Relaxed crystal structures

Mg4Pd5 (I4/mmm), relaxed in r2SCAN:
{"group": "I4/mmm", "cell": {"a": 3.074, "c": 29.609}, "sites": [["Pd", "2a", 0, 0, 0], ["Pd", "4e", 0, 0, 0.1115], ["Pd", "4e", 0, 0, 0.2199], ["Mg", "4e", 0, 0, 0.4441], ["Mg", "4e", 0, 0, 0.3318]]}
